Relaxed structures from a DFT study of Al(CH3)2Cl adsorbed on Rh(111)

They can include metastable forms and reference structures, such as a clean host or a free molecule. Learned potentials proposed many of the starting structures, and made any amorphous part.

A slab (AlC2ClH6Rh64), relaxed in rev-vdW-DF2 with the first 32 atoms held:
74
Lattice="10.7803 0 0 -5.3901 9.336 0 0 0 25" pbc="T T F"
Rh 0 1.556 6
Rh 2.695 1.556 6
Rh 5.39 1.556 6
Rh 8.085 1.556 6
Rh -1.347 3.89 6
Rh 1.347 3.89 6
Rh 4.043 3.89 6
Rh 6.738 3.89 6
Rh -2.695 6.224 6
Rh 0 6.224 6
Rh 2.695 6.224 6
Rh 5.39 6.224 6
Rh -4.043 8.558 6
Rh -1.348 8.558 6
Rh 1.348 8.558 6
Rh 4.043 8.558 6
Rh 1.347 0.778 8.2
Rh 4.043 0.778 8.2
Rh 6.738 0.778 8.2
Rh 9.433 0.778 8.2
Rh 0 3.112 8.2
Rh 2.695 3.112 8.2
Rh 5.39 3.112 8.2
Rh 8.085 3.112 8.2
Rh -1.347 5.446 8.2
Rh 1.347 5.446 8.2
Rh 4.043 5.446 8.2
Rh 6.738 5.446 8.2
Rh -2.695 7.78 8.2
Rh 0 7.78 8.2
Rh 2.695 7.78 8.2
Rh 5.39 7.78 8.2
Rh 0.002 0.013 10.35
Rh 2.693 0.007 10.41
Rh 5.366 0.003 10.381
Rh 8.076 0.004 10.365
Rh -1.343 2.337 10.366
Rh 1.359 2.323 10.387
Rh 4.028 2.321 10.384
Rh 6.726 2.334 10.366
Rh -2.696 4.68 10.365
Rh -0.003 4.672 10.362
Rh 2.692 4.667 10.355
Rh 5.384 4.669 10.365
Rh -4.036 7.007 10.352
Rh -1.357 7.027 10.387
Rh 1.338 7.009 10.355
Rh 4.04 7.007 10.361
Rh -0.029 1.563 12.533
Rh 5.409 1.575 12.52
Rh 8.082 1.565 12.53
Rh -1.36 3.897 12.53
Rh 1.325 3.913 12.516
Rh 4.049 3.917 12.516
Rh 6.739 3.898 12.532
Rh -2.712 6.22 12.529
Rh -0.001 6.207 12.517
Rh 2.692 6.231 12.519
Rh 5.382 6.233 12.531
Rh -4.103 8.538 12.526
Rh 1.37 8.567 12.52
Rh 4.038 8.561 12.525
Rh 2.686 1.625 12.727
Rh -1.294 8.529 12.731
Al -2.842 9.257 14.503
C 2.803 2.15 14.842
H 3.535 2.975 14.79
C -0.769 8.392 14.844
H 0.309 8.624 14.792
H 1.837 2.537 15.192
H -0.907 7.362 15.201
H 3.218 1.542 15.68
H -1.097 9.058 15.677
Cl -3.849 8.662 16.283

A slab (AlC2ClH6Rh64), relaxed in rev-vdW-DF2 with the first 32 atoms held:
74
Lattice="10.7803 0 0 -5.3901 9.336 0 0 0 25" pbc="T T F"
Rh 0 1.556 6
Rh 2.695 1.556 6
Rh 5.39 1.556 6
Rh 8.085 1.556 6
Rh -1.347 3.89 6
Rh 1.347 3.89 6
Rh 4.043 3.89 6
Rh 6.738 3.89 6
Rh -2.695 6.224 6
Rh 0 6.224 6
Rh 2.695 6.224 6
Rh 5.39 6.224 6
Rh -4.043 8.558 6
Rh -1.348 8.558 6
Rh 1.348 8.558 6
Rh 4.043 8.558 6
Rh 1.347 0.778 8.2
Rh 4.043 0.778 8.2
Rh 6.738 0.778 8.2
Rh 9.433 0.778 8.2
Rh 0 3.112 8.2
Rh 2.695 3.112 8.2
Rh 5.39 3.112 8.2
Rh 8.085 3.112 8.2
Rh -1.347 5.446 8.2
Rh 1.347 5.446 8.2
Rh 4.043 5.446 8.2
Rh 6.738 5.446 8.2
Rh -2.695 7.78 8.2
Rh 0 7.78 8.2
Rh 2.695 7.78 8.2
Rh 5.39 7.78 8.2
Rh 0.004 0.001 10.367
Rh 8.076 0.001 10.363
Rh 1.349 2.336 10.359
Rh 4.042 2.333 10.365
Rh 6.719 2.33 10.395
Rh 9.425 2.344 10.362
Rh -0.013 4.689 10.38
Rh 2.687 4.673 10.359
Rh 5.386 4.67 10.364
Rh 8.081 4.668 10.351
Rh -4.043 7.014 10.355
Rh -1.35 7.014 10.411
Rh 1.328 7.003 10.378
Rh 4.039 7.005 10.363
Rh -2.686 9.328 10.377
Rh -0.006 9.329 10.368
Rh -0.012 1.565 12.527
Rh 2.64 1.589 12.512
Rh 8.1 1.562 12.529
Rh -1.366 3.886 12.522
Rh 1.34 3.887 12.519
Rh 4.03 3.913 12.523
Rh 6.729 3.901 12.532
Rh -2.739 6.209 12.533
Rh 2.708 6.23 12.522
Rh 5.384 6.229 12.528
Rh -4.061 8.566 12.546
Rh 1.39 8.555 12.514
Rh 4.048 8.564 12.53
Rh 5.404 1.565 12.579
Rh 0.015 6.219 12.63
Rh -1.344 8.639 12.699
C 4.631 0.393 14.442
H 5.216 1.407 14.414
Al -1.952 7.141 14.624
H 3.745 0.687 15.027
Cl 0.063 6.16 15.085
H -0.076 9.121 15.06
H -3.694 8.247 16.14
C -2.853 7.558 16.311
H -3.255 6.636 16.758
H -2.161 8.013 17.035

A slab (AlC2ClH6Rh64), relaxed in rev-vdW-DF2 with the first 32 atoms held:
74
Lattice="10.7803 0 0 -5.3901 9.336 0 0 0 25" pbc="T T F"
Rh 0 1.556 6
Rh 2.695 1.556 6
Rh 5.39 1.556 6
Rh 8.085 1.556 6
Rh -1.347 3.89 6
Rh 1.347 3.89 6
Rh 4.043 3.89 6
Rh 6.738 3.89 6
Rh -2.695 6.224 6
Rh 0 6.224 6
Rh 2.695 6.224 6
Rh 5.39 6.224 6
Rh -4.043 8.558 6
Rh -1.348 8.558 6
Rh 1.348 8.558 6
Rh 4.043 8.558 6
Rh 1.347 0.778 8.2
Rh 4.043 0.778 8.2
Rh 6.738 0.778 8.2
Rh 9.433 0.778 8.2
Rh 0 3.112 8.2
Rh 2.695 3.112 8.2
Rh 5.39 3.112 8.2
Rh 8.085 3.112 8.2
Rh -1.347 5.446 8.2
Rh 1.347 5.446 8.2
Rh 4.043 5.446 8.2
Rh 6.738 5.446 8.2
Rh -2.695 7.78 8.2
Rh 0 7.78 8.2
Rh 2.695 7.78 8.2
Rh 5.39 7.78 8.2
Rh 2.687 0.007 10.359
Rh 5.382 0.013 10.367
Rh 8.08 0.004 10.364
Rh 10.774 0.001 10.358
Rh 1.345 2.343 10.366
Rh 6.723 2.335 10.353
Rh 9.426 2.338 10.361
Rh 4.041 2.354 10.375
Rh -2.697 4.673 10.352
Rh 0.008 4.662 10.393
Rh 2.698 4.676 10.368
Rh 5.377 4.668 10.41
Rh -1.357 6.999 10.362
Rh 1.347 7.003 10.361
Rh 4.046 6.993 10.377
Rh 6.723 6.989 10.382
Rh -0.019 1.548 12.52
Rh 2.688 1.514 12.51
Rh 5.385 1.557 12.545
Rh 8.074 1.562 12.53
Rh -1.361 3.89 12.531
Rh 6.767 3.873 12.535
Rh -2.685 6.225 12.527
Rh -0.023 6.248 12.529
Rh 2.66 6.275 12.516
Rh -4.047 8.568 12.52
Rh -1.355 8.56 12.525
Rh 1.329 8.577 12.528
Rh 4.024 8.581 12.522
Rh 1.322 3.907 12.585
Rh 5.38 6.249 12.621
Rh 3.967 3.873 12.708
H 1.546 3.844 14.419
C 2.718 3.861 14.443
Al 5.574 4.129 14.626
H 2.918 2.955 15.037
H 2.895 4.765 15.049
Cl 5.392 6.365 15.078
H 5.508 2.077 16.156
C 5.664 3.154 16.32
H 6.655 3.288 16.779
H 4.908 3.519 17.033

A slab (AlC2ClH6Rh64), relaxed in rev-vdW-DF2 with the first 32 atoms held:
74
Lattice="10.7803 0 0 -5.3901 9.336 0 0 0 25" pbc="T T F"
Rh 0 1.556 6
Rh 2.695 1.556 6
Rh 5.39 1.556 6
Rh 8.085 1.556 6
Rh -1.347 3.89 6
Rh 1.347 3.89 6
Rh 4.043 3.89 6
Rh 6.738 3.89 6
Rh -2.695 6.224 6
Rh 0 6.224 6
Rh 2.695 6.224 6
Rh 5.39 6.224 6
Rh -4.043 8.558 6
Rh -1.348 8.558 6
Rh 1.348 8.558 6
Rh 4.043 8.558 6
Rh 1.347 0.778 8.2
Rh 4.043 0.778 8.2
Rh 6.738 0.778 8.2
Rh 9.433 0.778 8.2
Rh 0 3.112 8.2
Rh 2.695 3.112 8.2
Rh 5.39 3.112 8.2
Rh 8.085 3.112 8.2
Rh -1.347 5.446 8.2
Rh 1.347 5.446 8.2
Rh 4.043 5.446 8.2
Rh 6.738 5.446 8.2
Rh -2.695 7.78 8.2
Rh 0 7.78 8.2
Rh 2.695 7.78 8.2
Rh 5.39 7.78 8.2
Rh 5.365 0.001 10.38
Rh 1.336 2.329 10.355
Rh 4.04 2.338 10.351
Rh 6.725 2.335 10.362
Rh 9.433 2.33 10.367
Rh -2.7 4.675 10.363
Rh -0.004 4.67 10.363
Rh 2.691 4.671 10.364
Rh 5.384 4.686 10.395
Rh -4.039 7.011 10.368
Rh -1.358 7.018 10.378
Rh 1.339 7.006 10.358
Rh 4.043 7.003 10.365
Rh -5.379 9.332 10.377
Rh -2.707 9.332 10.411
Rh 2.695 9.334 10.359
Rh -0.015 1.568 12.546
Rh 2.686 1.601 12.533
Rh 5.385 1.574 12.522
Rh 8.071 1.562 12.527
Rh -1.35 3.882 12.53
Rh 1.34 3.893 12.528
Rh 4.029 3.892 12.532
Rh 6.74 3.874 12.529
Rh -2.671 6.189 12.514
Rh 0.002 6.209 12.522
Rh 2.669 6.224 12.523
Rh 1.346 8.566 12.519
Rh 3.986 8.589 12.512
Rh 5.39 6.208 12.579
Rh -1.335 8.547 12.629
Rh -4.111 8.515 12.699
H 5.429 6.452 14.415
C 6.017 7.464 14.443
Al 2.276 0.454 14.624
H 5.32 8.087 15.027
H -3.896 7.176 15.061
Cl -1.261 8.531 15.085
H 0.469 1.454 16.138
C 1.469 1.03 16.312
H 2.092 1.808 16.778
H 1.383 0.193 17.022

A slab (AlC2ClH6Rh64), relaxed in rev-vdW-DF2 with the first 32 atoms held:
74
Lattice="10.7803 0 0 -5.3901 9.336 0 0 0 25" pbc="T T F"
Rh 0 1.556 6
Rh 2.695 1.556 6
Rh 5.39 1.556 6
Rh 8.085 1.556 6
Rh -1.347 3.89 6
Rh 1.347 3.89 6
Rh 4.043 3.89 6
Rh 6.738 3.89 6
Rh -2.695 6.224 6
Rh 0 6.224 6
Rh 2.695 6.224 6
Rh 5.39 6.224 6
Rh -4.043 8.558 6
Rh -1.348 8.558 6
Rh 1.348 8.558 6
Rh 4.043 8.558 6
Rh 1.347 0.778 8.2
Rh 4.043 0.778 8.2
Rh 6.738 0.778 8.2
Rh 9.433 0.778 8.2
Rh 0 3.112 8.2
Rh 2.695 3.112 8.2
Rh 5.39 3.112 8.2
Rh 8.085 3.112 8.2
Rh -1.347 5.446 8.2
Rh 1.347 5.446 8.2
Rh 4.043 5.446 8.2
Rh 6.738 5.446 8.2
Rh -2.695 7.78 8.2
Rh 0 7.78 8.2
Rh 2.695 7.78 8.2
Rh 5.39 7.78 8.2
Rh 2.691 0.002 10.364
Rh 5.386 0 10.351
Rh 8.072 0.021 10.38
Rh 10.772 0.005 10.359
Rh 1.344 2.337 10.363
Rh 4.042 2.347 10.355
Rh 6.735 2.346 10.411
Rh 9.413 2.335 10.378
Rh -0.009 4.669 10.363
Rh 2.699 4.669 10.367
Rh 5.399 4.66 10.378
Rh 8.079 4.661 10.368
Rh -1.366 6.998 10.395
Rh 1.34 7.012 10.362
Rh 4.044 7.003 10.358
Rh 6.736 7.001 10.365
Rh 5.346 1.541 12.532
Rh 0.014 1.562 12.522
Rh 2.689 1.561 12.528
Rh -1.305 3.887 12.514
Rh 1.353 3.896 12.53
Rh 4.025 3.898 12.546
Rh 0.015 6.23 12.529
Rh 2.683 6.233 12.527
Rh 5.335 6.257 12.513
Rh -4.056 8.58 12.523
Rh -1.357 8.569 12.532
Rh 1.329 8.553 12.522
Rh 4.035 8.555 12.519
Rh 8.101 1.55 12.63
Rh -2.681 6.233 12.579
Rh 6.741 3.971 12.7
C 7.326 5.061 14.443
H -2.869 6.076 14.414
Al 6.137 2.467 14.624
H 6.439 5.356 15.027
Cl 8.154 1.492 15.085
H 8.009 4.454 15.061
H 4.372 3.533 16.144
C 5.233 2.869 16.314
H 4.86 1.938 16.767
H 5.916 3.347 17.032
